Relaxed structures from a DFT study of a free-standing 1.36 nm thick (110) film of Ir (Fm-3m); 10 atomic layers

They can include metastable forms, forms that only their symmetry keeps from distorting, and reference structures, such as a clean host or a free molecule. Many lattices were held, and may come from another functional.

A film (10 Ir atoms), relaxed in PBEsol:
10
Lattice="2.724 0 0 0 3.8524 0 0 0 27.3" pbc="T T F"
Ir 1.362 1.926 7.695
Ir 0 0 8.862
Ir 1.362 1.926 10.296
Ir 0 0 11.631
Ir 1.362 1.926 12.955
Ir 0 0 14.345
Ir 1.362 1.926 15.669
Ir 0 0 17.004
Ir 1.362 1.926 18.438
Ir 0 0 19.605

A film (10 Ir atoms), relaxed in r2SCAN:
10
Lattice="2.724 0 0 0 3.8524 0 0 0 27.3" pbc="T T F"
Ir 1.362 1.926 7.649
Ir 0 0 8.821
Ir 1.362 1.926 10.269
Ir 0 0 11.619
Ir 1.362 1.926 12.95
Ir 0 0 14.35
Ir 1.362 1.926 15.681
Ir 0 0 17.031
Ir 1.362 1.926 18.479
Ir 0 0 19.651
